Relaxed structures from a DFT study of SiCl4 adsorbed on bare α-MoO3(010)

They can include metastable forms and reference structures, such as a clean host or a free molecule. Learned potentials proposed many of the starting structures, and made any amorphous part.

A slab (Cl4Mo18O54Si), relaxed in r2SCAN+rVV10 with the first 27 atoms held:
77
Lattice="11.0355 0 0 0 11.7096 0 0 0 27" pbc="T T F"
O 2.753 3.767 5
O 6.432 3.767 5
O 10.111 3.767 5
O 2.753 7.671 5
O 6.432 7.671 5
O 10.111 7.671 5
O 2.753 11.574 5
O 6.432 11.574 5
O 10.111 11.574 5
Mo 2.754 3.602 6.657
Mo 6.432 3.602 6.657
Mo 10.111 3.602 6.657
Mo 2.754 7.505 6.657
Mo 6.432 7.505 6.657
Mo 10.111 7.505 6.657
Mo 2.754 11.409 6.657
Mo 6.432 11.409 6.657
Mo 10.111 11.409 6.657
O 2.754 1.868 6.876
O 6.432 1.868 6.876
O 10.111 1.868 6.876
O 2.754 5.771 6.876
O 6.432 5.771 6.876
O 10.111 5.771 6.876
O 2.754 9.674 6.876
O 6.432 9.674 6.876
O 10.111 9.674 6.876
O 4.593 0.002 7.199
O 0.915 3.899 7.196
O 4.593 3.894 7.194
O 8.271 3.899 7.195
O 0.914 7.803 7.193
O 4.593 7.805 7.188
O 8.272 7.803 7.192
O 0.915 11.707 7.192
O 8.271 11.707 7.192
O 2.755 3.896 9.04
O 6.432 3.896 9.037
O 10.111 3.894 9.03
O 2.751 7.797 9.026
O 6.435 7.798 9.026
O 10.111 7.799 9.031
O 2.753 11.706 9.028
O 6.433 11.705 9.026
O 10.111 11.703 9.026
O 8.271 2.025 9.35
O 0.913 5.927 9.344
O 4.593 5.937 9.301
O 8.273 5.927 9.344
O 0.915 9.832 9.337
O 4.593 9.825 9.315
O 8.271 9.832 9.338
O 0.915 2.025 9.352
O 4.593 2.028 9.401
Mo 0.914 0.288 9.567
Mo 4.593 0.285 9.563
Mo 8.272 0.288 9.566
Mo 0.913 4.192 9.57
Mo 4.593 4.208 9.57
Mo 8.272 4.192 9.57
Mo 0.915 8.097 9.565
Mo 4.593 8.095 9.556
Mo 8.271 8.097 9.565
O 0.904 0.115 11.223
O 4.594 0.053 11.213
O 8.28 0.117 11.223
O 0.903 4.033 11.229
O 8.28 4.031 11.229
O 4.597 4.113 11.232
O 0.917 7.936 11.223
O 4.592 7.937 11.215
O 8.269 7.936 11.223
Cl 2.92 2.089 13.134
Cl 6.25 2.089 13.156
Si 4.578 1.576 14.18
Cl 4.576 11.296 14.526
Cl 4.564 2.565 15.942

A slab (Cl4Mo18O54Si), relaxed in r2SCAN+rVV10 with the first 27 atoms held:
77
Lattice="11.0355 0 0 0 11.7096 0 0 0 27" pbc="T T F"
O 2.753 3.767 5
O 6.432 3.767 5
O 10.111 3.767 5
O 2.753 7.671 5
O 6.432 7.671 5
O 10.111 7.671 5
O 2.753 11.574 5
O 6.432 11.574 5
O 10.111 11.574 5
Mo 2.754 3.602 6.657
Mo 6.432 3.602 6.657
Mo 10.111 3.602 6.657
Mo 2.754 7.505 6.657
Mo 6.432 7.505 6.657
Mo 10.111 7.505 6.657
Mo 2.754 11.409 6.657
Mo 6.432 11.409 6.657
Mo 10.111 11.409 6.657
O 2.754 1.868 6.876
O 6.432 1.868 6.876
O 10.111 1.868 6.876
O 2.754 5.771 6.876
O 6.432 5.771 6.876
O 10.111 5.771 6.876
O 2.754 9.674 6.876
O 6.432 9.674 6.876
O 10.111 9.674 6.876
O 8.271 0.001 7.199
O 0.914 3.899 7.194
O 4.593 3.899 7.194
O 8.271 3.894 7.196
O 0.915 7.803 7.193
O 4.592 7.803 7.193
O 8.271 7.804 7.188
O 0.915 11.707 7.193
O 4.593 11.707 7.194
O 2.754 3.896 9.027
O 6.432 3.896 9.037
O 10.109 3.896 9.038
O 2.754 7.8 9.03
O 6.429 7.798 9.025
O 10.114 7.798 9.026
O 2.753 11.705 9.03
O 6.431 11.706 9.03
O 10.113 11.706 9.025
O 0.914 2.027 9.347
O 0.914 5.928 9.341
O 4.593 5.929 9.339
O 8.271 5.935 9.303
O 0.915 9.834 9.343
O 4.593 9.833 9.341
O 8.272 9.824 9.315
O 4.593 2.026 9.352
O 8.271 2.026 9.405
Mo 0.914 0.291 9.567
Mo 4.593 0.29 9.568
Mo 8.273 0.282 9.567
Mo 0.915 4.194 9.569
Mo 4.591 4.195 9.569
Mo 8.27 4.206 9.566
Mo 0.914 8.098 9.565
Mo 4.593 8.098 9.565
Mo 8.271 8.094 9.555
O 8.28 0.045 11.215
O 0.914 0.127 11.226
O 4.587 0.121 11.226
O 0.931 4.036 11.227
O 4.574 4.041 11.227
O 8.266 4.103 11.228
O 0.912 7.933 11.223
O 4.596 7.934 11.223
O 8.271 7.935 11.214
Cl 6.57 2.025 13.102
Cl 9.9 2.102 13.162
Si 8.205 2.562 14.174
Cl 8.149 4.546 14.544
Cl 8.199 1.548 15.922

A slab (Cl4Mo18O54Si), relaxed in r2SCAN+rVV10 with the first 27 atoms held:
77
Lattice="11.0355 0 0 0 11.7096 0 0 0 27" pbc="T T F"
O 2.753 3.767 5
O 6.432 3.767 5
O 10.111 3.767 5
O 2.753 7.671 5
O 6.432 7.671 5
O 10.111 7.671 5
O 2.753 11.574 5
O 6.432 11.574 5
O 10.111 11.574 5
Mo 2.754 3.602 6.657
Mo 6.432 3.602 6.657
Mo 10.111 3.602 6.657
Mo 2.754 7.505 6.657
Mo 6.432 7.505 6.657
Mo 10.111 7.505 6.657
Mo 2.754 11.409 6.657
Mo 6.432 11.409 6.657
Mo 10.111 11.409 6.657
O 2.754 1.868 6.876
O 6.432 1.868 6.876
O 10.111 1.868 6.876
O 2.754 5.771 6.876
O 6.432 5.771 6.876
O 10.111 5.771 6.876
O 2.754 9.674 6.876
O 6.432 9.674 6.876
O 10.111 9.674 6.876
O 0.917 3.9 7.196
O 4.59 3.9 7.198
O 8.271 3.9 7.185
O 0.915 7.802 7.195
O 4.593 7.802 7.194
O 8.272 7.803 7.194
O 0.915 11.706 7.195
O 4.593 11.707 7.193
O 8.272 11.706 7.193
O 6.436 3.898 9.01
O 10.105 3.898 9.01
O 2.754 7.8 9.033
O 6.432 7.801 9.031
O 10.112 7.8 9.033
O 2.754 11.704 9.031
O 6.433 11.702 9.031
O 10.112 11.703 9.033
O 2.753 3.897 9.057
O 0.913 2.026 9.342
O 4.595 2.025 9.342
O 8.271 2.026 9.338
O 0.915 5.93 9.345
O 4.592 5.931 9.345
O 8.271 5.931 9.34
O 0.915 9.832 9.347
O 4.593 9.833 9.34
O 8.272 9.833 9.345
Mo 0.916 0.291 9.569
Mo 4.594 0.29 9.568
Mo 8.272 0.292 9.567
Mo 0.904 4.194 9.565
Mo 4.6 4.195 9.56
Mo 8.27 4.195 9.559
Mo 0.916 8.096 9.57
Mo 4.594 8.098 9.569
Mo 8.272 8.098 9.568
O 0.921 0.13 11.227
O 4.594 0.125 11.225
O 8.271 0.133 11.225
O 0.83 4.027 11.219
O 4.664 4.025 11.216
O 8.268 4.027 11.216
O 0.919 7.934 11.228
O 4.596 7.942 11.227
O 8.271 7.934 11.225
Cl 2.752 2.363 13.228
Cl 2.756 5.696 13.226
Si 3.318 4.029 14.235
Cl 5.322 4.028 14.483
Cl 2.413 4.032 16.043

A slab (Cl4Mo18O54Si), relaxed in r2SCAN+rVV10 with the first 27 atoms held:
77
Lattice="11.0355 0 0 0 11.7096 0 0 0 27" pbc="T T F"
O 2.753 3.767 5
O 6.432 3.767 5
O 10.111 3.767 5
O 2.753 7.671 5
O 6.432 7.671 5
O 10.111 7.671 5
O 2.753 11.574 5
O 6.432 11.574 5
O 10.111 11.574 5
Mo 2.754 3.602 6.657
Mo 6.432 3.602 6.657
Mo 10.111 3.602 6.657
Mo 2.754 7.505 6.657
Mo 6.432 7.505 6.657
Mo 10.111 7.505 6.657
Mo 2.754 11.409 6.657
Mo 6.432 11.409 6.657
Mo 10.111 11.409 6.657
O 2.754 1.868 6.876
O 6.432 1.868 6.876
O 10.111 1.868 6.876
O 2.754 5.771 6.876
O 6.432 5.771 6.876
O 10.111 5.771 6.876
O 2.754 9.674 6.876
O 6.432 9.674 6.876
O 10.111 9.674 6.876
O 0.915 3.899 7.194
O 4.593 3.9 7.195
O 8.271 3.9 7.194
O 0.915 7.803 7.193
O 4.593 7.803 7.194
O 8.271 7.802 7.194
O 0.918 11.707 7.198
O 4.59 11.707 7.196
O 8.272 11.707 7.185
O 2.753 3.898 9.034
O 6.431 3.898 9.032
O 10.111 3.899 9.03
O 2.754 7.801 9.03
O 6.431 7.8 9.033
O 10.111 7.8 9.031
O 6.439 11.706 9.009
O 10.107 11.706 9.009
O 2.755 11.704 9.058
O 0.915 2.029 9.346
O 4.592 2.028 9.348
O 8.272 2.029 9.34
O 0.915 5.931 9.34
O 4.593 5.93 9.345
O 8.271 5.93 9.344
O 0.913 9.833 9.341
O 4.594 9.833 9.34
O 8.272 9.833 9.338
Mo 0.908 0.293 9.56
Mo 4.604 0.292 9.565
Mo 8.273 0.293 9.558
Mo 0.913 4.197 9.569
Mo 4.592 4.195 9.57
Mo 8.271 4.195 9.567
Mo 0.914 8.098 9.567
Mo 4.592 8.099 9.568
Mo 8.271 8.099 9.566
O 0.843 0.121 11.216
O 4.68 0.122 11.219
O 8.274 0.125 11.216
O 0.907 4.041 11.227
O 4.592 4.035 11.229
O 8.272 4.031 11.225
O 0.915 7.935 11.225
O 4.586 7.94 11.227
O 8.272 7.94 11.225
Cl 2.767 1.846 13.172
Cl 2.748 10.225 13.268
Si 2.199 0.212 14.231
Cl 0.196 0.234 14.489
Cl 3.114 0.262 16.033
